Relaxed surfaces of SbSiSe3 (P-31m)

Miller indices refer to the conventional cell with roughly a = 6.6 Å, c = 6.6 Å. A slab's termination, or an adsorbate's site, needn't be the most stable one. Unless it was free, the lattice is the bulk crystal's, which may come from another functional.

A (0001) slab (4 Sb, 12 Se and 4 Si atoms), relaxed in r2SCAN+rVV10:
20
Lattice="6.6961 0 0 -3.3481 5.799 0 0 0 24.7836" pbc="T T F"
Se 4.52 0 7.133
Se 1.088 1.885 7.133
Se -2.26 3.914 7.133
Si 0 0 7.838
Sb 3.348 1.933 8.969
Sb 0 3.866 8.969
Si 0 0 10.121
Se 2.182 0 10.815
Se -1.091 1.89 10.815
Se 2.257 3.909 10.815
Se 4.514 0 13.969
Se 1.091 1.89 13.969
Se -2.257 3.909 13.969
Si 0 0 14.663
Sb 3.348 1.933 15.814
Sb 0 3.866 15.814
Si 0 0 16.945
Se 2.176 0 17.65
Se -1.088 1.885 17.65
Se 2.26 3.914 17.65

A (10-13) slab (10 Sb, 30 Se and 10 Si atoms), relaxed in r2SCAN+rVV10:
50
Lattice="6.6961 0 0 3.3481 18.6871 0 0 0 27.5551" pbc="T T F"
Se 7.923 16.771 7.135
Se 4.506 15.268 7.854
Si 6.777 15.42 8.456
Se 7.734 13.322 8.552
Sb 3.354 17.475 8.863
Se 4.411 11.486 9.263
Se 7.877 9.658 9.927
Sb 3.349 13.918 10.255
Se 4.454 7.957 10.618
Si 3.334 9.944 10.6
Si 6.651 16.255 10.577
Se 5.522 18.152 10.608
Sb 6.69 12.185 10.94
Se 8.923 16.546 11.123
Se 1.097 6.06 11.381
Se 5.678 14.636 11.921
Se 4.515 4.309 12.076
Sb 6.704 8.591 12.356
Se 1.084 2.546 12.742
Si 6.703 4.559 12.719
Si 3.366 10.786 12.723
Se 8.976 12.819 12.659
Sb 3.351 6.782 13.073
Se 5.531 11.046 13.38
Se 4.448 0.657 13.492
Se 2.248 9.308 14.063
Se 4.513 17.605 14.175
Sb 3.345 3.183 14.482
Si 6.689 5.406 14.836
Se 5.612 7.419 14.813
Si 6.678 17.866 14.832
Se 7.765 15.832 14.896
Sb 6.688 1.373 15.199
Se 2.181 5.656 15.479
Se 4.367 14.016 15.634
Se 5.599 3.905 16.174
Se 7.817 12.106 16.432
Sb 3.354 16.467 16.615
Se 2.243 2.007 16.937
Se 4.522 10.499 16.947
Si 3.362 0.02 16.955
Si 3.394 12.397 16.978
Sb 6.695 14.733 17.3
Se 5.515 0.307 17.628
Se 5.633 17.166 18.293
Sb 6.69 11.176 18.692
Se 9.006 15.33 19.003
Si 3.267 13.232 19.099
Se 5.538 13.384 19.701
Se 8.817 11.88 20.42
